Relaxed structures from a DFT study of S at the Σ3 (111)[1-10] symmetric tilt grain boundary (coherent twin) in fcc Ir

They can include metastable forms and reference structures, such as a clean host or a free molecule. Learned potentials proposed many of the starting structures, and made any amorphous part.

A bicrystal and its third vector (Ir143S), relaxed in r2SCAN:
144
Lattice="8.1564 -4.7091 -0.0016 8.1564 4.7091 -0.0008 -0.0039 0.0023 26.654" pbc="T T T"
Ir 6.118 -3.533 0.002
Ir 4.759 -1.177 -0.002
Ir 7.478 -1.177 0.001
Ir 10.196 -1.177 0.001
Ir 12.917 -1.177 -0.004
Ir 3.402 1.177 0.001
Ir 6.119 1.176 0.001
Ir 8.837 1.174 -0.002
Ir 11.557 1.176 0.001
Ir 7.477 3.532 0.001
Ir 10.197 3.529 0.001
Ir 7.478 -4.316 2.23
Ir 3.399 -1.962 2.23
Ir 6.117 -1.962 2.228
Ir 8.836 -1.963 2.229
Ir 11.556 -1.963 2.227
Ir 2.037 0.393 2.226
Ir 4.758 0.392 2.23
Ir 7.477 0.392 2.229
Ir 10.195 0.392 2.229
Ir 12.915 0.392 2.229
Ir 6.118 2.748 2.228
Ir 8.837 2.747 2.227
Ir 4.758 -2.746 4.437
Ir 7.478 -2.747 4.437
Ir 10.197 -2.748 4.435
Ir 0.681 -0.393 4.437
Ir 3.401 -0.394 4.44
Ir 6.117 -0.393 4.436
Ir 8.837 -0.389 4.441
Ir 11.556 -0.394 4.433
Ir 14.271 -0.395 4.439
Ir 4.759 1.962 4.436
Ir 7.479 1.962 4.433
Ir 10.196 1.962 4.436
Ir 6.121 -3.534 6.662
Ir 8.836 -3.532 6.659
Ir 2.04 -1.176 6.66
Ir 4.764 -1.181 6.668
Ir 7.48 -1.18 6.661
Ir 10.195 -1.179 6.66
Ir 12.92 -1.175 6.654
Ir 3.398 1.176 6.659
Ir 6.119 1.177 6.659
Ir 8.837 1.171 6.656
Ir 11.556 1.176 6.659
Ir 7.478 3.533 6.66
Ir 6.11 -1.958 8.87
Ir 8.841 -1.962 8.89
Ir 11.57 -1.958 8.862
Ir 2.041 0.391 8.873
Ir 4.755 0.396 8.886
Ir 7.476 0.391 8.886
Ir 10.195 0.388 8.887
Ir 12.915 0.394 8.886
Ir 15.636 0.388 8.89
Ir 6.121 2.75 8.887
Ir 8.84 2.732 8.862
Ir 11.55 2.747 8.886
Ir 4.753 -2.744 11.096
Ir 7.435 -2.723 11.1
Ir 10.192 -2.724 11.09
Ir 3.411 -0.4 11.087
Ir 6.113 -0.39 11.096
Ir 8.82 -0.399 11.116
Ir 11.551 -0.391 11.093
Ir 14.272 -0.375 11.114
Ir 4.765 1.969 11.084
Ir 7.474 1.965 11.093
Ir 10.193 1.952 11.084
Ir 8.814 4.308 11.091
S 9.278 -3.787 12.967
Ir 4.772 -1.186 13.331
Ir 7.467 -1.156 13.335
Ir 12.921 -1.192 13.328
Ir 10.186 -1.13 13.346
Ir 3.412 1.209 13.346
Ir 6.114 1.171 13.327
Ir 8.852 1.179 13.33
Ir 11.559 1.184 13.327
Ir 14.251 1.175 13.335
Ir 7.431 3.517 13.346
Ir 10.175 3.504 13.346
Ir 7.469 -2.742 15.549
Ir 14.285 -0.372 15.549
Ir 4.755 -2.741 15.563
Ir 10.184 -2.734 15.577
Ir 3.379 -0.381 15.567
Ir 6.11 -0.393 15.563
Ir 8.824 -0.412 15.551
Ir 11.552 -0.391 15.56
Ir 4.754 1.965 15.567
Ir 7.474 1.964 15.56
Ir 10.191 1.964 15.567
Ir 8.819 4.32 15.579
Ir 7.471 -4.312 17.766
Ir 6.106 -1.955 17.78
Ir 8.829 -1.959 17.766
Ir 11.557 -1.954 17.782
Ir 2.031 0.397 17.771
Ir 4.749 0.4 17.77
Ir 7.468 0.391 17.77
Ir 10.191 0.392 17.768
Ir 12.911 0.401 17.77
Ir 8.83 2.741 17.782
Ir 6.116 2.751 17.768
Ir 11.545 2.751 17.77
Ir 6.113 -3.529 19.999
Ir 8.829 -3.528 19.988
Ir 2.032 -1.171 19.999
Ir 4.756 -1.176 19.983
Ir 7.472 -1.175 19.998
Ir 10.187 -1.174 19.998
Ir 12.904 -1.176 19.982
Ir 3.39 1.18 19.998
Ir 6.11 1.181 19.996
Ir 8.83 1.185 19.983
Ir 11.548 1.182 19.996
Ir 7.47 3.538 19.998
Ir 4.751 -2.742 22.219
Ir 7.47 -2.743 22.217
Ir 10.188 -2.743 22.215
Ir 0.673 -0.388 22.218
Ir 3.393 -0.389 22.216
Ir 6.109 -0.389 22.218
Ir 8.829 -0.386 22.216
Ir 11.549 -0.39 22.218
Ir 14.265 -0.389 22.214
Ir 4.752 1.967 22.218
Ir 7.472 1.966 22.218
Ir 10.188 1.965 22.218
Ir 7.472 -4.311 24.429
Ir 3.392 -1.958 24.424
Ir 6.111 -1.959 24.424
Ir 8.829 -1.961 24.428
Ir 11.548 -1.958 24.425
Ir 2.031 0.397 24.427
Ir 4.751 0.396 24.423
Ir 7.47 0.397 24.423
Ir 10.189 0.396 24.423
Ir 12.907 0.396 24.423
Ir 6.111 2.751 24.423
Ir 8.829 2.751 24.425
Ir 8.833 -3.53 26.649

A bicrystal and its third vector (Ir59S), relaxed in r2SCAN:
60
Lattice="4.0782 2.3546 -0.0028 -5.4376 4.7091 0.0039 -0.0186 0.0003 26.6891" pbc="T T T"
Ir 0.683 1.177 -0.001
Ir -3.396 3.531 0.003
Ir -0.677 3.529 -0.001
Ir 2.041 3.53 0.004
Ir -2.037 5.885 0.001
Ir -2.037 2.747 2.232
Ir 0.682 2.746 2.229
Ir 3.4 2.746 2.231
Ir -3.396 5.102 2.232
Ir -0.676 5.101 2.229
Ir -0.676 1.964 4.442
Ir 2.041 1.96 4.439
Ir -4.751 4.316 4.441
Ir -2.036 4.316 4.438
Ir 0.682 4.317 4.438
Ir 0.689 1.178 6.653
Ir -3.392 3.527 6.672
Ir -0.674 3.522 6.658
Ir 2.044 3.527 6.664
Ir -2.036 5.886 6.664
Ir -2.048 2.749 8.883
Ir 0.685 2.748 8.887
Ir 3.417 2.75 8.867
Ir -3.395 5.104 8.881
Ir -0.683 5.089 8.873
Ir -0.724 1.984 11.123
Ir 2.043 2.011 11.095
Ir -4.77 4.305 11.105
Ir -2.041 4.314 11.096
Ir 0.657 4.309 11.118
S 1.035 1.019 12.9
Ir -3.424 3.491 13.373
Ir 2.004 3.544 13.38
Ir -0.7 3.556 13.362
Ir -2.105 5.87 13.402
Ir -0.713 1.965 15.583
Ir 2.019 1.985 15.61
Ir -4.798 4.314 15.61
Ir -2.089 4.323 15.603
Ir 0.646 4.295 15.589
Ir -2.081 2.749 17.817
Ir 0.65 2.747 17.803
Ir 3.374 2.755 17.809
Ir -3.434 5.106 17.808
Ir -0.716 5.093 17.813
Ir 0.641 1.175 20.017
Ir -3.429 3.529 20.026
Ir -0.715 3.536 20.025
Ir 2.006 3.53 20.036
Ir -2.074 5.888 20.036
Ir -0.713 1.962 22.253
Ir 2.005 1.963 22.25
Ir -4.792 4.319 22.253
Ir -2.073 4.317 22.257
Ir 0.644 4.317 22.253
Ir -2.072 2.747 24.461
Ir 0.646 2.748 24.457
Ir 3.367 2.748 24.469
Ir -3.432 5.102 24.461
Ir -0.713 5.102 24.459

A bicrystal and its third vector (Ir35S), relaxed in r2SCAN:
36
Lattice="4.0782 -2.3546 -0.0029 4.0782 2.3546 -0.0015 -0.0146 0.0078 26.7061" pbc="T T T"
Ir 2.04 -1.177 0.005
Ir 3.401 1.181 0.003
Ir 3.398 -1.958 2.232
Ir 2.034 0.398 2.227
Ir 4.756 0.394 2.231
Ir 0.679 -0.386 4.442
Ir 3.4 -0.392 4.434
Ir 6.113 -0.392 4.437
Ir 2.042 -1.177 6.662
Ir 4.764 -1.179 6.661
Ir 3.401 1.175 6.661
Ir 3.405 -1.961 8.879
Ir 2.028 0.4 8.866
Ir 4.761 0.388 8.878
Ir 3.35 -0.364 11.085
Ir 6.106 -0.361 11.115
Ir 4.725 1.958 11.118
S 5.17 -1.413 13.007
Ir 2.028 -1.161 13.407
Ir 3.38 1.179 13.406
Ir 3.359 -0.37 15.613
Ir 6.094 -0.36 15.61
Ir 4.718 1.965 15.613
Ir 3.368 -1.945 17.826
Ir 2.007 0.411 17.831
Ir 4.728 0.41 17.824
Ir 4.725 -1.158 20.007
Ir 2.008 -1.158 20.061
Ir 3.367 1.195 20.059
Ir 0.648 -0.371 22.269
Ir 3.372 -0.376 22.268
Ir 6.083 -0.375 22.265
Ir 3.372 -1.942 24.478
Ir 2.008 0.412 24.477
Ir 4.728 0.408 24.476
Ir 4.741 -1.165 26.694
